Relaxed structures: Ag2CdSiSe4

In Ag2CdSiSe4, one Cd atom in 4 was replaced by Cu, Zn or Sb. All runs used one cell of 32 atoms, in which the atoms and the lattice relaxed.

Ag2CdSiSe4 (I-42m), relaxed in r2SCAN (VASP):
{"group": "I-42m", "cell": {"a": 5.84, "c": 12.068}, "sites": [["Ag", "4d", 0, 0.5, 0.25], ["Cd", "2a", 0, 0, 0], ["Se", "8i", 0.2208, 0.2208, 0.6151], ["Si", "2b", 0, 0, 0.5]]}

Ag2CdSiSe4 (I-42m), relaxed in BEEF-vdW (VASP):
{"group": "I-42m", "cell": {"a": 5.947, "c": 12.336}, "sites": [["Ag", "4d", 0, 0.5, 0.25], ["Cd", "2a", 0, 0, 0], ["Se", "8i", 0.2194, 0.2194, 0.6142], ["Si", "2b", 0, 0, 0.5]]}

Cu substituting for Cd in Ag2CdSiSe4 (I-42m), 1 in 4, spin-polarized, relaxed in r2SCAN (VASP):
{"group": "I-4m2", "cell": {"a": 8.157, "c": 24.177}, "sites": [["Ag", "16j", 0.2336, 0.2503, 0.1226], ["Cd", "2b", 0, 0, 0.5], ["Cd", "2c", 0, 0.5, 0.25], ["Cd", "2d", 0, 0.5, 0.75], ["Cu", "2a", 0, 0, 0], ["Se", "8i", 0, 0.2202, 0.8076], ["Se", "8i", 0, 0.2228, 0.309], ["Se", "8i", 0, 0.2652, 0.0494], ["Se", "8i", 0, 0.2765, 0.5604], ["Si", "4e", 0, 0, 0.2511], ["Si", "4f", 0, 0.5, 0.5029]]}

Cu substituting for Cd in Ag2CdSiSe4 (I-42m), 1 in 4, spin-polarized, relaxed in PBEsol (VASP) (doubtful):
{"group": "I-4m2", "cell": {"a": 8.109, "c": 23.764}, "sites": [["Ag", "16j", 0.2359, 0.2502, 0.1225], ["Cd", "2b", 0, 0, 0.5], ["Cd", "2c", 0, 0.5, 0.25], ["Cd", "2d", 0, 0.5, 0.75], ["Cu", "2a", 0, 0, 0], ["Se", "8i", 0, 0.2223, 0.809], ["Se", "8i", 0, 0.2248, 0.3103], ["Se", "8i", 0, 0.261, 0.051], ["Se", "8i", 0, 0.2752, 0.561], ["Si", "4e", 0, 0, 0.251], ["Si", "4f", 0, 0.5, 0.5017]]}

Cu substituting for Cd in Ag2CdSiSe4 (I-42m), 1 in 4, spin-polarized, relaxed in BEEF-vdW (VASP):
{"group": "I-4m2", "cell": {"a": 8.314, "c": 24.675}, "sites": [["Ag", "16j", 0.2353, 0.2502, 0.1226], ["Cd", "2b", 0, 0, 0.5], ["Cd", "2c", 0, 0.5, 0.25], ["Cd", "2d", 0, 0.5, 0.75], ["Cu", "2a", 0, 0, 0], ["Se", "8i", 0, 0.2188, 0.8071], ["Se", "8i", 0, 0.2213, 0.3085], ["Se", "8i", 0, 0.267, 0.0494], ["Se", "8i", 0, 0.2784, 0.5595], ["Si", "4e", 0, 0, 0.251], ["Si", "4f", 0, 0.5, 0.5023]]}

Zn substituting for Cd in Ag2CdSiSe4 (I-42m), 1 in 4, relaxed in r2SCAN (VASP):
{"group": "I-4m2", "cell": {"a": 8.156, "c": 24.38}, "sites": [["Ag", "16j", 0.24, 0.2488, 0.1241], ["Cd", "2b", 0, 0, 0.5], ["Cd", "2c", 0, 0.5, 0.25], ["Cd", "2d", 0, 0.5, 0.75], ["Se", "8i", 0, 0.2203, 0.807], ["Se", "8i", 0, 0.2227, 0.3085], ["Se", "8i", 0, 0.269, 0.0523], ["Se", "8i", 0, 0.2768, 0.5595], ["Si", "4e", 0, 0, 0.2512], ["Si", "4f", 0, 0.5, 0.503], ["Zn", "2a", 0, 0, 0]]}

Zn substituting for Cd in Ag2CdSiSe4 (I-42m), 1 in 4, relaxed in PBEsol (VASP):
{"group": "I-4m2", "cell": {"a": 8.132, "c": 23.88}, "sites": [["Ag", "16j", 0.2417, 0.2487, 0.124], ["Cd", "2b", 0, 0, 0.5], ["Cd", "2c", 0, 0.5, 0.25], ["Cd", "2d", 0, 0.5, 0.75], ["Se", "8i", 0, 0.222, 0.8082], ["Se", "8i", 0, 0.2247, 0.3099], ["Se", "8i", 0, 0.267, 0.0539], ["Se", "8i", 0, 0.2753, 0.5605], ["Si", "4e", 0, 0, 0.2513], ["Si", "4f", 0, 0.5, 0.5025], ["Zn", "2a", 0, 0, 0]]}

Zn substituting for Cd in Ag2CdSiSe4 (I-42m), 1 in 4, relaxed in BEEF-vdW (VASP):
{"group": "I-4m2", "cell": {"a": 8.305, "c": 24.899}, "sites": [["Ag", "16j", 0.2414, 0.2489, 0.1241], ["Cd", "2b", 0, 0, 0.5], ["Cd", "2c", 0, 0.5, 0.25], ["Cd", "2d", 0, 0.5, 0.75], ["Se", "8i", 0, 0.219, 0.8066], ["Se", "8i", 0, 0.2211, 0.308], ["Se", "8i", 0, 0.2707, 0.0524], ["Se", "8i", 0, 0.2785, 0.5588], ["Si", "4e", 0, 0, 0.251], ["Si", "4f", 0, 0.5, 0.5026], ["Zn", "2a", 0, 0, 0]]}

Sb substituting for Cd in Ag2CdSiSe4 (I-42m), 1 in 4, spin-polarized, relaxed in r2SCAN (VASP):
{"group": "I-4m2", "cell": {"a": 8.481, "c": 23.286}, "sites": [["Ag", "16j", 0.2473, 0.2496, 0.8746], ["Cd", "2b", 0, 0, 0.5], ["Cd", "2c", 0, 0.5, 0.25], ["Cd", "2d", 0, 0.5, 0.75], ["Sb", "2a", 0, 0, 0], ["Se", "8i", 0, 0.2195, 0.8074], ["Se", "8i", 0, 0.2203, 0.3084], ["Se", "8i", 0, 0.2793, 0.5587], ["Se", "8i", 0, 0.2892, 0.0586], ["Si", "4e", 0, 0, 0.2508], ["Si", "4f", 0, 0.5, 0.5014]]}

Sb substituting for Cd in Ag2CdSiSe4 (I-42m), 1 in 4, spin-polarized, relaxed in PBEsol (VASP):
{"group": "I-4m2", "cell": {"a": 8.427, "c": 22.905}, "sites": [["Ag", "16j", 0.2471, 0.251, 0.8745], ["Cd", "2b", 0, 0, 0.5], ["Cd", "2c", 0, 0.5, 0.25], ["Cd", "2d", 0, 0.5, 0.75], ["Sb", "2a", 0, 0, 0], ["Se", "8i", 0, 0.2217, 0.8085], ["Se", "8i", 0, 0.2226, 0.3098], ["Se", "8i", 0, 0.2774, 0.5596], ["Se", "8i", 0, 0.2864, 0.0608], ["Si", "4e", 0, 0, 0.2509], ["Si", "4f", 0, 0.5, 0.5007]]}

Sb substituting for Cd in Ag2CdSiSe4 (I-42m), 1 in 4, spin-polarized, relaxed in BEEF-vdW (VASP):
{"group": "I-4m2", "cell": {"a": 8.591, "c": 24.05}, "sites": [["Ag", "16j", 0.247, 0.2505, 0.8743], ["Cd", "2b", 0, 0, 0.5], ["Cd", "2c", 0, 0.5, 0.25], ["Cd", "2d", 0, 0.5, 0.75], ["Sb", "2a", 0, 0, 0], ["Se", "8i", 0, 0.2179, 0.8067], ["Se", "8i", 0, 0.2191, 0.3079], ["Se", "8i", 0, 0.2807, 0.5581], ["Se", "8i", 0, 0.2884, 0.0578], ["Si", "4e", 0, 0, 0.2509], ["Si", "4f", 0, 0.5, 0.5015]]}
